Relaxed surfaces of P7Li15O13Mn4 (P-42m)

Miller indices refer to the conventional cell with roughly a = 4.2 Å, c = 26.0 Å. A slab's termination, or an adsorbate's site, needn't be the most stable one. Unless it was free, the lattice is the bulk crystal's, which may come from another functional.

A (106) slab (60 Li, 16 Mn, 52 O and 28 P atoms, net moment 0.9 μB), relaxed in r2SCAN with the first 106 atoms held:
156
Lattice="4.1514 0 0 0 36.3105 0 0 0 30.5228" pbc="T T F"
Li 2.076 20.775 11.542
O 1.197 22.48 11.504
P 2.076 23.748 11.492
O 1.205 25.021 11.495
Li 2.076 26.763 11.482
Li 2.076 14.825 11.638
Li 2.076 17.8 11.59
Li 0 35.955 11.59
Li 2.076 8.837 11.698
O 1.205 10.579 11.685
P 2.076 11.852 11.688
O 1.197 13.12 11.676
O 0.878 16.311 11.833
Li 0 33.237 11.88
Mn 0 30.35 12.011
P 0 27.956 12.607
Mn 2.076 3.826 12.679
O 2.947 23.826 12.763
P 2.076 31.345 12.949
O 2.955 11.915 12.955
Li 0 22.342 13.019
Li 0 25.339 12.992
Li 0 13.401 13.149
O 3.274 15.107 13.11
P 0 16.376 13.1
O 3.274 17.646 13.091
Li 0 19.351 13.052
O 0 34.531 13.1
Li 2.076 34.531 13.1
Li 0 7.413 13.208
Li 0 10.41 13.181
O 2.955 20.838 13.246
P 2.076 1.408 13.252
O 2.947 8.926 13.438
Mn 2.076 28.926 13.521
P 0 4.796 13.594
Mn 0 2.402 14.19
Li 0 35.826 14.321
O 0.878 16.441 14.368
O 1.197 19.632 14.525
P 2.076 20.9 14.513
O 1.205 22.173 14.516
Li 2.076 23.915 14.503
Li 2.076 14.952 14.611
Li 2.076 17.927 14.562
Li 0 33.108 14.611
Li 2.076 5.989 14.719
O 1.205 7.731 14.705
P 2.076 9.005 14.709
O 1.197 10.273 14.696
Li 2.076 11.978 14.659
O 0.878 13.463 14.853
Li 0 30.389 14.9
Mn 0 27.502 15.032
P 0 25.108 15.627
Mn 2.076 0.978 15.7
O 2.947 20.978 15.784
O 2.955 9.067 15.975
Li 0 19.494 16.04
Li 0 22.492 16.013
P 2.076 28.497 15.969
O 3.274 12.259 16.13
P 0 13.528 16.121
O 3.274 14.798 16.112
Li 0 16.503 16.073
O 0 31.684 16.121
Li 2.076 31.684 16.121
Li 0 4.565 16.229
Li 0 7.562 16.202
Li 0 10.554 16.169
O 2.955 17.99 16.267
P 2.076 34.87 16.273
O 2.947 6.079 16.458
Mn 2.076 26.079 16.542
P 0 1.949 16.615
Mn 0 35.865 17.21
Li 0 32.978 17.342
O 0.878 13.594 17.389
O 1.197 16.784 17.546
P 2.076 18.052 17.533
O 1.205 19.326 17.536
Li 2.076 21.068 17.523
Li 2.076 12.105 17.631
Li 2.076 15.079 17.583
Li 0 30.26 17.631
Li 2.076 3.141 17.739
O 1.205 4.883 17.726
P 2.076 6.157 17.729
O 1.197 7.425 17.717
Li 2.076 9.13 17.68
O 0.878 10.615 17.874
Li 0 27.541 17.921
Mn 0 24.655 18.052
P 0 22.26 18.648
Mn 2.076 34.441 18.72
O 2.947 18.13 18.804
O 2.955 6.219 18.996
Li 0 19.644 19.034
P 2.076 25.649 18.99
P 0 10.681 19.142
O 3.274 11.95 19.132
Li 0 13.655 19.093
Li 0 16.647 19.061
O 0 28.836 19.142
Li 2.076 28.836 19.142
O 3.274 9.411 19.151
Li 0.223 14.054 7.006
O 3.185 15.396 7.42
Li 0.041 17.22 7.824
O 1.435 13.823 8.405
Li 2.187 12.087 8.612
P 2.266 15.13 8.622
O 0.509 19.038 8.568
O 1.353 16.354 8.768
Li 2.042 18.236 8.839
O 3.062 14.919 9.93
P 4.081 19.28 9.993
O 3.271 20.549 10.044
Li 4.121 22.393 10.037
Li 0.034 10.393 10.135
Li 0.08 13.436 10.116
Li 0.064 16.414 10.217
O 3.222 17.968 10.151
O 2.911 23.687 10.233
O 2.942 11.839 10.395
O 0.927 19.254 11.178
Li 4.123 7.485 19.048
O 2.979 15.091 19.324
P 2.075 32.124 19.434
P 0 35.125 19.469
Mn 2.079 23.263 19.563
Mn 4.15 32.986 20.238
Li 0.003 27.042 20.29
O 0.868 10.671 20.416
Li 2.081 18.28 20.531
Li 0 29.998 20.499
Li 2.093 9.303 20.551
Li 2.005 12.165 20.565
P 2.162 15.189 20.631
O 1.262 16.43 20.599
O 1.298 13.885 20.718
Mn 0.011 21.866 21.065
P 0.022 19.428 21.649
Li 2.081 26.062 21.697
Mn 2.076 31.682 21.841
O 3.064 15.278 21.875
O 0.004 26.218 21.932
Li 0.02 16.954 21.953
P 2.086 22.86 21.965
Li 0.162 13.991 22.208
Li 0.008 24.464 22.245
Mn 2.092 20.499 22.278
P 0.001 32.606 22.463
P 2.077 29.383 22.632
Li 0.004 27.654 22.932
Mn 0.001 30.398 23.212

A (106) slab (60 Li, 16 Mn, 52 O and 28 P atoms, net moment 0.5 μB), relaxed in r2SCAN with the first 106 atoms held:
156
Lattice="4.1514 0 0 0 36.3105 0 0 0 30.5228" pbc="T T F"
Li 2.076 20.775 11.542
O 1.197 22.48 11.504
P 2.076 23.748 11.492
O 1.205 25.021 11.495
Li 2.076 26.763 11.482
Li 2.076 14.825 11.638
Li 2.076 17.8 11.59
Li 0 35.955 11.59
Li 2.076 8.837 11.698
O 1.205 10.579 11.685
P 2.076 11.852 11.688
O 1.197 13.12 11.676
O 0.878 16.311 11.833
Li 0 33.237 11.88
Mn 0 30.35 12.011
P 0 27.956 12.607
Mn 2.076 3.826 12.679
O 2.947 23.826 12.763
P 2.076 31.345 12.949
O 2.955 11.915 12.955
Li 0 22.342 13.019
Li 0 25.339 12.992
Li 0 13.401 13.149
O 3.274 15.107 13.11
P 0 16.376 13.1
O 3.274 17.646 13.091
Li 0 19.351 13.052
O 0 34.531 13.1
Li 2.076 34.531 13.1
Li 0 7.413 13.208
Li 0 10.41 13.181
O 2.955 20.838 13.246
P 2.076 1.408 13.252
O 2.947 8.926 13.438
Mn 2.076 28.926 13.521
P 0 4.796 13.594
Mn 0 2.402 14.19
Li 0 35.826 14.321
O 0.878 16.441 14.368
O 1.197 19.632 14.525
P 2.076 20.9 14.513
O 1.205 22.173 14.516
Li 2.076 23.915 14.503
Li 2.076 14.952 14.611
Li 2.076 17.927 14.562
Li 0 33.108 14.611
Li 2.076 5.989 14.719
O 1.205 7.731 14.705
P 2.076 9.005 14.709
O 1.197 10.273 14.696
Li 2.076 11.978 14.659
O 0.878 13.463 14.853
Li 0 30.389 14.9
Mn 0 27.502 15.032
P 0 25.108 15.627
Mn 2.076 0.978 15.7
O 2.947 20.978 15.784
O 2.955 9.067 15.975
Li 0 19.494 16.04
Li 0 22.492 16.013
P 2.076 28.497 15.969
O 3.274 12.259 16.13
P 0 13.528 16.121
O 3.274 14.798 16.112
Li 0 16.503 16.073
O 0 31.684 16.121
Li 2.076 31.684 16.121
Li 0 4.565 16.229
Li 0 7.562 16.202
Li 0 10.554 16.169
O 2.955 17.99 16.267
P 2.076 34.87 16.273
O 2.947 6.079 16.458
Mn 2.076 26.079 16.542
P 0 1.949 16.615
Mn 0 35.865 17.21
Li 0 32.978 17.342
O 0.878 13.594 17.389
O 1.197 16.784 17.546
P 2.076 18.052 17.533
O 1.205 19.326 17.536
Li 2.076 21.068 17.523
Li 2.076 12.105 17.631
Li 2.076 15.079 17.583
Li 0 30.26 17.631
Li 2.076 3.141 17.739
O 1.205 4.883 17.726
P 2.076 6.157 17.729
O 1.197 7.425 17.717
Li 2.076 9.13 17.68
O 0.878 10.615 17.874
Li 0 27.541 17.921
Mn 0 24.655 18.052
P 0 22.26 18.648
Mn 2.076 34.441 18.72
O 2.947 18.13 18.804
O 2.955 6.219 18.996
Li 0 19.644 19.034
P 2.076 25.649 18.99
P 0 10.681 19.142
O 3.274 11.95 19.132
Li 0 13.655 19.093
Li 0 16.647 19.061
O 0 28.836 19.142
Li 2.076 28.836 19.142
O 3.274 9.411 19.151
Li 0.185 13.999 7.07
O 3.212 15.414 7.421
Li 0.057 17.218 7.822
O 1.47 13.831 8.382
Li 2.195 12.074 8.601
P 2.286 15.14 8.617
O 0.515 19.039 8.57
O 1.368 16.357 8.771
Li 2.054 18.241 8.836
O 3.077 14.918 9.926
P 4.087 19.281 9.994
O 3.277 20.55 10.044
Li 4.119 22.389 10.037
Li 0.044 10.418 10.13
Li 0.083 13.418 10.102
Li 0.07 16.413 10.216
O 3.228 17.97 10.154
O 2.911 23.688 10.234
O 2.938 11.835 10.396
O 0.932 19.256 11.181
Li 4.122 7.489 19.049
O 2.979 15.095 19.322
P 2.076 32.109 19.396
Mn 2.078 23.266 19.548
P 0 35.156 19.477
Mn 0.001 32.995 20.207
Li 0.002 27.045 20.279
O 0.868 10.671 20.416
Li 2.081 18.277 20.531
Li 4.151 30.022 20.478
Li 2.101 9.315 20.562
Li 2.005 12.167 20.574
P 2.162 15.193 20.631
O 1.264 16.437 20.598
O 1.296 13.891 20.716
Mn 0.011 21.875 21.064
P 0.022 19.439 21.653
Li 2.076 26.07 21.693
Mn 2.077 31.716 21.803
O 3.066 15.284 21.872
O 0.006 26.239 21.931
Li 0.022 16.951 21.955
P 2.086 22.877 21.951
Li 0.154 13.981 22.209
Li 0.005 24.481 22.221
Mn 2.093 20.514 22.266
P 0.001 32.631 22.447
P 2.078 29.431 22.648
Li 0.002 27.681 22.924
Mn 0.003 30.434 23.202

A (001) slab (30 Li, 8 Mn, 26 O and 14 P atoms), relaxed in r2SCAN:
78
Lattice="4.1514 0 0 0 8.3028 0 0 0 40.7003" pbc="T T F"
Li 2.077 8.258 6.769
O 4.15 8.257 7.022
Li 0 1.29 8.116
Li 0 6.921 8.116
Li 4.15 4.101 9.063
P 2.075 2.142 9.567
P 2.075 6.06 9.566
Mn 2.075 8.252 10.788
Mn 4.151 6.166 10.948
Mn 0 2.036 10.95
Mn 2.075 4.102 11.007
P 4.151 8.252 12.214
P 4.151 4.102 12.308
Li 4.149 2.015 13.907
Li 2.075 4.101 13.93
Li 0.001 6.188 13.906
Li 2.075 8.252 13.863
O 1.208 1.149 15.154
O 2.949 2.892 15.167
O 1.202 5.312 15.166
O 2.943 7.055 15.155
P 2.075 2.019 16.089
Li 0 4.102 16.065
P 2.076 6.185 16.089
Li 0 8.253 16.062
O 2.953 1.141 17.005
O 1.195 2.898 17.002
O 2.956 5.305 17.002
O 1.198 7.062 17.005
Li 4.15 2.022 18.219
Li 2.076 4.101 18.214
Li 0.001 6.181 18.219
Li 2.076 8.253 18.223
O 0.877 0.828 19.437
O 3.274 3.224 19.43
O 0.878 4.979 19.43
O 3.274 7.375 19.437
P 0 4.101 20.347
Li 2.076 2.026 20.35
Li 2.075 6.177 20.351
P 0 8.253 20.354
O 3.274 0.828 21.271
O 0.877 3.224 21.265
O 3.274 4.979 21.265
O 0.878 7.375 21.271
Li 4.151 2.029 22.482
Li 2.076 4.101 22.478
Li 0.001 6.173 22.482
Li 2.076 8.252 22.487
O 1.195 1.153 23.699
O 2.953 2.91 23.696
O 1.199 5.292 23.696
O 2.957 7.049 23.699
P 2.075 2.033 24.612
Li 0 4.101 24.639
P 2.076 6.169 24.612
Li 0 8.253 24.636
O 2.949 1.16 25.535
O 1.208 2.903 25.547
O 2.943 5.3 25.547
O 1.202 7.043 25.534
Li 4.15 2.036 26.796
Li 2.077 4.1 26.838
Li 0.002 6.165 26.795
Li 2.076 8.252 26.772
P 0.001 8.252 28.394
P 0 4.1 28.488
Mn 2.076 8.251 29.695
Mn 0 2.014 29.754
Mn 0 6.186 29.752
Mn 2.076 4.1 29.914
P 2.075 1.908 31.136
P 2.076 6.292 31.135
Li 0.002 8.25 31.639
Li 4.15 2.766 32.586
Li 4.15 5.438 32.586
O 0.001 4.102 33.68
Li 2.072 4.103 33.933

A (102) slab (45 Li, 12 Mn, 39 O and 21 P atoms, net moment 0.5 μB), relaxed in r2SCAN with the first 45 atoms held:
117
Lattice="4.1514 0 0 0 27.6941 0 0 0 26.2555" pbc="T T F"
O 2.955 22.371 10.983
Li 2.076 4.907 11.1
Li 0 11.98 11.148
Li 2.076 25.827 11.148
Li 2.076 19.054 11.195
O 2.955 1.589 11.312
P 0 6.47 11.592
Li 0 0.166 11.787
Li 0 21.117 11.843
O 1.205 3.345 11.872
P 2.076 14.291 11.874
Mn 2.076 7.743 11.992
O 0.878 24.593 12.016
Mn 0 15.595 12.284
P 2.076 2.198 12.425
Li 2.076 23.172 12.489
Li 0 9.66 12.594
O 3.274 26.343 12.565
O 2.947 19.893 12.721
O 1.197 1.062 12.989
Li 0 4.284 13.081
O 0 11.358 13.128
Li 2.076 11.358 13.128
P 0 25.205 13.128
Li 0 18.431 13.175
O 1.197 21.654 13.266
O 2.947 2.822 13.534
Li 0 13.055 13.661
O 3.274 24.067 13.69
P 2.076 20.518 13.831
Li 2.076 27.238 13.767
Mn 0 7.12 13.972
O 0.878 25.817 14.24
Mn 2.076 14.973 14.264
Li 0 1.599 14.413
P 2.076 8.424 14.382
O 1.205 19.371 14.383
Li 0 22.549 14.469
P 0 16.245 14.664
O 2.955 21.127 14.943
Li 2.076 3.662 15.061
Li 0 10.736 15.108
Li 2.076 24.583 15.108
Li 2.076 17.809 15.155
O 2.955 0.344 15.273
Li 1.674 6.183 6.972
O 2.705 2.747 7.234
Li 2.082 27.271 7.225
P 3.951 7.752 7.691
Li 4.028 1.737 7.821
O 1.144 4.646 7.828
Li 0.21 22.139 7.885
O 0.931 26.013 7.892
Li 4.137 13.728 8.144
P 2.068 15.374 8.051
Mn 1.902 8.632 8.342
P 1.968 3.47 8.352
O 3.339 0.001 8.464
Mn 4.146 16.426 8.523
Li 1.994 24.578 8.498
O 3.066 21.182 8.708
Li 4.002 5.488 8.917
Li 4.015 10.775 8.872
O 1.078 2.366 9.032
P 0.047 26.54 9.045
O 1.321 22.937 9.164
O 4.092 12.438 9.348
Li 4.146 19.635 9.339
O 2.873 4.049 9.484
Li 2.079 12.938 9.584
O 3.328 25.368 9.565
Li 2.061 0.923 9.775
P 2.162 21.775 9.805
Mn 4.038 8.34 10.063
O 0.898 27.1 10.198
Mn 2.075 16.17 10.339
O 1.243 20.659 10.315
Li 4.101 2.933 10.429
P 1.973 9.635 10.516
Li 0.026 23.805 10.485
P 4.149 17.517 10.689
P 4.145 5.204 15.628
P 2.006 12.971 15.751
Li 0.021 26.501 15.781
Mn 2.07 6.51 15.925
Li 4.117 19.855 15.898
O 1.288 2.071 15.957
O 0.883 23.409 16.039
Li 4.12 8.556 16.189
Mn 4.073 14.365 16.172
P 2.168 0.907 16.471
O 3.211 25.066 16.494
Li 2.013 21.895 16.617
O 2.881 18.641 16.68
Li 2.048 10.125 16.785
Li 0.025 2.933 17.017
O 4.123 10.2 16.972
O 1.338 27.445 17.086
P 4.104 23.943 17.173
Li 4.078 11.99 17.336
Li 4.005 17.286 17.341
O 1.12 20.331 17.302
O 3.1 1.45 17.576
O 3.3 22.764 17.697
Mn 4.147 6.319 17.808
Li 2.043 25.621 17.765
Mn 1.954 14.034 17.913
P 2.036 19.209 17.884
P 2.07 7.479 18.147
Li 4.144 0.065 18.252
O 0.649 24.711 18.298
O 1.226 17.98 18.361
Li 4.132 9.152 18.497
Li 4.024 21.152 18.543
P 4.011 14.85 18.573
O 2.882 19.79 18.983
Li 1.689 16.552 19.322

A (102) slab (45 Li, 12 Mn, 39 O and 21 P atoms, net moment 0.4 μB), relaxed in r2SCAN with the first 45 atoms held:
117
Lattice="4.1514 0 0 0 27.6941 0 0 0 26.2555" pbc="T T F"
O 2.955 22.371 10.983
Li 2.076 4.907 11.1
Li 0 11.98 11.148
Li 2.076 25.827 11.148
Li 2.076 19.054 11.195
O 2.955 1.589 11.312
P 0 6.47 11.592
Li 0 0.166 11.787
Li 0 21.117 11.843
O 1.205 3.345 11.872
P 2.076 14.291 11.874
Mn 2.076 7.743 11.992
O 0.878 24.593 12.016
Mn 0 15.595 12.284
P 2.076 2.198 12.425
Li 2.076 23.172 12.489
Li 0 9.66 12.594
O 3.274 26.343 12.565
O 2.947 19.893 12.721
O 1.197 1.062 12.989
Li 0 4.284 13.081
O 0 11.358 13.128
Li 2.076 11.358 13.128
P 0 25.205 13.128
Li 0 18.431 13.175
O 1.197 21.654 13.266
O 2.947 2.822 13.534
Li 0 13.055 13.661
O 3.274 24.067 13.69
P 2.076 20.518 13.831
Li 2.076 27.238 13.767
Mn 0 7.12 13.972
O 0.878 25.817 14.24
Mn 2.076 14.973 14.264
Li 0 1.599 14.413
P 2.076 8.424 14.382
O 1.205 19.371 14.383
Li 0 22.549 14.469
P 0 16.245 14.664
O 2.955 21.127 14.943
Li 2.076 3.662 15.061
Li 0 10.736 15.108
Li 2.076 24.583 15.108
Li 2.076 17.809 15.155
O 2.955 0.344 15.273
Li 1.679 6.188 6.971
O 2.726 2.769 7.239
Li 2.118 27.195 7.203
P 3.956 7.765 7.694
Li 4.037 1.73 7.813
O 1.155 4.658 7.835
Li 0.188 22.172 7.867
O 0.931 26.002 7.9
P 2.069 15.353 8.099
Li 4.135 13.724 8.155
Mn 1.906 8.638 8.347
P 1.978 3.478 8.355
Mn 4.147 16.405 8.54
Li 2 24.561 8.485
O 3.338 27.689 8.46
O 3.07 21.181 8.712
Li 4.004 5.488 8.914
Li 4.017 10.766 8.869
O 1.085 2.372 9.026
P 0.047 26.537 9.048
O 1.316 22.93 9.168
Li 4.15 19.646 9.333
O 4.101 12.427 9.351
O 2.876 4.056 9.495
Li 2.067 12.917 9.578
O 3.324 25.368 9.571
Li 2.063 0.92 9.764
P 2.161 21.772 9.805
Mn 4.042 8.342 10.069
O 0.895 27.102 10.201
O 1.249 20.652 10.322
Li 4.104 2.929 10.424
Mn 2.074 16.182 10.358
P 1.977 9.64 10.524
Li 0.027 23.804 10.481
P 4.148 17.518 10.695
P 4.145 5.204 15.632
P 2.01 12.979 15.75
Li 0.02 26.499 15.778
Mn 2.07 6.511 15.926
Li 4.117 19.858 15.895
O 1.288 2.071 15.958
O 0.883 23.406 16.041
Li 4.122 8.555 16.188
Mn 4.077 14.367 16.164
P 2.167 0.906 16.471
O 3.211 25.064 16.497
Li 2.013 21.896 16.615
O 2.882 18.638 16.678
Li 2.05 10.106 16.786
Li 0.024 2.93 17.017
O 4.125 10.201 16.971
O 1.338 27.443 17.085
P 4.104 23.94 17.175
Li 4.08 11.988 17.338
Li 4.007 17.284 17.334
O 1.122 20.327 17.304
O 3.099 1.449 17.577
O 3.3 22.761 17.699
Mn 4.147 6.322 17.81
Li 2.039 25.622 17.761
Mn 1.959 14.04 17.906
P 2.037 19.205 17.882
P 2.07 7.483 18.148
Li 4.142 0.062 18.25
O 0.651 24.706 18.301
O 1.227 17.974 18.357
Li 4.133 9.149 18.497
Li 4.021 21.15 18.543
P 4.017 14.833 18.574
O 2.884 19.78 18.984
Li 1.684 16.555 19.33

A (113) slab (60 Li, 16 Mn, 52 O and 28 P atoms, net moment 0.4 μB), relaxed in r2SCAN with the first 60 atoms held:
156
Lattice="5.8709 0 0 2.9355 27.8493 0 0 0 25.3128" pbc="T T F"
O 1.243 0.39 10.755
O 4.628 0.39 10.755
O 4.639 19.213 10.841
O 7.103 19.213 10.841
Mn 4.403 14.735 10.896
Mn 7.339 14.735 10.896
P 5.871 1.257 11.044
Li 2.935 1.281 11.052
O 5.871 10.676 11.09
Li 2.935 20.071 11.127
P 5.871 20.095 11.135
O 5.871 25.542 11.165
Mn 1.468 6.617 11.284
Mn 4.403 6.617 11.284
O 2.935 25.399 11.595
Li 5.871 12.364 11.652
Li 4.403 17.555 11.836
Li 7.339 17.555 11.836
Li 4.403 26.622 11.764
Li 7.339 26.622 11.764
P 2.935 12.974 11.856
O 4.177 23.266 12.192
O 7.565 23.266 12.192
P 2.935 4.887 12.255
O 5.871 1.749 12.507
Li 1.468 10.212 12.482
Li 4.403 10.212 12.482
P 2.935 24.136 12.482
Li 5.871 24.136 12.482
O 5.871 20.569 12.603
P 5.871 15.536 12.71
O 2.935 1.599 12.954
O 2.935 20.427 13.03
Li 1.468 2.868 13.129
Li 4.403 2.868 13.129
P 5.871 7.449 13.108
Li 4.403 21.65 13.201
Li 7.339 21.65 13.201
Li 2.935 8.059 13.312
O 4.628 27.311 13.54
O 7.114 27.311 13.54
O 4.167 18.285 13.626
O 7.574 18.285 13.626
Mn 1.468 13.807 13.68
Mn 4.403 13.807 13.68
P 2.935 0.329 13.829
Li 5.871 0.353 13.837
O 2.935 9.748 13.875
Li 5.871 19.143 13.912
P 2.935 19.166 13.92
O 2.935 24.614 13.95
Mn 1.468 5.688 14.069
Mn 4.403 5.688 14.069
Li 2.935 11.436 14.437
O 5.871 24.471 14.379
Li 4.403 25.694 14.548
Li 7.339 25.694 14.548
P 5.871 12.046 14.641
Li 4.403 16.627 14.62
Li 7.339 16.627 14.62
Li 1.594 2.572 6.061
O 3.13 3.299 6.788
P 5.982 17.33 7.499
O 2.962 22.745 7.539
O 1.719 1.454 7.593
Li 2.535 10.158 7.629
Li 4.032 24.344 7.674
Li 7.736 24.352 7.674
O 4.25 1.232 7.79
O 2.95 25.892 7.842
P 3.071 2.18 7.876
P 5.989 9.149 7.853
O 4.184 20.535 7.937
O 7.545 20.577 7.927
Li 3.553 4.709 7.969
Li 4.353 27.018 8.05
Li 7.424 27.061 8.089
Mn 4.465 15.816 8.315
Li 5.861 21.224 8.269
P 2.939 21.384 8.262
Mn 7.204 15.762 8.402
Li 5.933 1.603 8.47
Mn 4.471 7.639 8.649
Mn 1.436 7.479 8.662
O 5.881 26.231 8.707
O 2.945 11.345 8.823
Li 3.224 13.033 8.819
Li 4.46 18.922 8.839
Li 7.355 18.955 8.838
P 5.853 13.995 9.124
O 3.031 2.967 9.232
P 5.801 5.786 9.439
O 4.642 24.182 9.436
O 7.12 24.186 9.438
Li 4.457 10.793 9.63
Li 2.946 25.164 9.648
Li 1.408 11.147 9.742
P 5.879 25.055 9.696
O 2.939 21.603 9.818
Li 1.467 3.769 10.047
P 2.92 16.425 9.981
O 5.903 2.525 10.144
Li 4.466 3.732 10.267
O 5.871 21.346 10.252
P 2.924 8.3 10.375
Li 4.397 22.599 10.404
Li 7.349 22.598 10.401
Li 6.021 9 10.558
Li 1.428 9.524 15.047
Li 4.43 9.491 15.044
P 5.871 3.994 15.063
O 4.627 22.345 15.059
O 7.106 22.344 15.057
O 2.935 0.782 15.313
Li 2.931 23.24 15.338
P 5.867 23.237 15.325
O 2.918 19.62 15.394
P 2.92 14.492 15.544
Li 5.9 7.254 15.711
P 2.934 6.669 15.867
O 5.846 19.365 15.94
Li 4.417 20.653 16.07
Li 7.283 20.656 16.059
Mn 1.559 12.654 16.33
O 4.209 26.253 16.298
O 7.529 26.255 16.298
Li 1.492 1.689 16.419
Li 4.381 1.688 16.417
O 7.033 17.188 16.392
O 4.524 17.263 16.438
Li 5.869 27.078 16.413
O 5.876 8.899 16.458
Mn 4.399 12.809 16.476
O 5.872 0.535 16.684
Mn 1.578 4.771 16.691
Mn 4.292 4.774 16.688
Li 2.822 18.252 16.684
P 5.811 18.105 16.849
O 5.866 23.71 16.811
Li 6.881 15.432 16.868
P 2.934 26.864 16.971
Li 5.809 10.603 17.065
P 2.979 10.948 17.117
Li 4.29 8.54 17.28
Li 1.602 8.605 17.285
Li 3.997 15.8 17.347
O 2.927 23.472 17.403
Li 4.303 24.77 17.527
Li 7.428 24.773 17.527
P 2.941 3.287 17.73
O 7.532 21.303 17.844
O 4.196 21.31 17.855
Li 5.864 22.069 17.987
P 2.925 22.103 18.143
O 5.846 18.325 18.311
O 2.934 26.345 18.389
